Cubic NiMnCr4Se8 from first principles

This crystal was modelled from MgMnCr4Se8 (F-43m; itself a constructed crystal) by replacing Mg by Ni.

The geometry is from r2SCAN (our DFT code, 500 eV cutoff) under symmetry constraints. Values from the machine-learned potential MACE-MPA-0 follow a separate relaxation.

Computing times, on virtual CPUs of a shared Intel Xeon server
Method | k-points | One run
r2SCAN (our DFT code) | 5×5×5 | 4.9 min on 1 CPU
mBEEF (VASP) | 5×5×5 | not given
r2SCAN (our DFT code, second run) | 5×5×5 | 2.4 min on 1 CPU
HSE06 (VASP) | 3×3×3 | not given
MACE-MPA-0 | n/a | under 1 s on 1 CPU
One run is the wall time to compute the 14-atom cell from scratch, at fixed geometry with those k-points, plus any analysis of its bands, orbitals and charges, which differs between methods.

r2SCAN tends to overstate a metal's moments. The formation energy's elemental references include antiferromagnetic fcc Mn. Bulk NiMnCr4Se8 was computed with parallel spins. At its relaxed geometry under PBEsol, the lower of two antiparallel starts ends about 60 meV per magnetic atom higher, and no other order was tried.

Property | Method and value
Formation energy (eV/atom) | MACE-MPA-0 gives −0.488
Volume per atom (Å³) | MACE-MPA-0 gives 20.48
Bulk modulus (GPa) | MACE-MPA-0 gives 72

r2SCAN in our DFT code disagrees on the formation energy, giving −0.765 eV/atom. The hybrid HSE06 in our DFT code has no result, as its electronic state failed the program's own checks. PBEsol+DMFT in the program w2dynamics has no result, as its self-consistent loop didn't settle.

At 0 K, r2SCAN finds it unstable, with imaginary vibration at the zone centre (down to 488i cm⁻¹), though PBEsol in our DFT code finds no imaginary vibration at the zone centre.

The crystal is cubic (F-43m). Its primitive cell in extended XYZ format, in Å:
14
Lattice="0 5.2471 5.2471 5.2471 0 5.2471 5.2471 5.2471 0" pbc="T T T"
Ni 0 0 0
Cr 6.574 3.92 6.574
Cr 6.574 6.574 3.92
Cr 3.92 3.92 3.92
Cr 3.92 6.574 6.574
Mn 7.871 7.871 7.871
Se 4.044 6.451 4.044
Se 4.044 4.044 6.451
Se 6.451 6.451 6.451
Se 6.451 4.044 4.044
Se 3.87 1.377 3.87
Se 3.87 3.87 1.377
Se 1.377 1.377 1.377
Se 1.377 3.87 3.87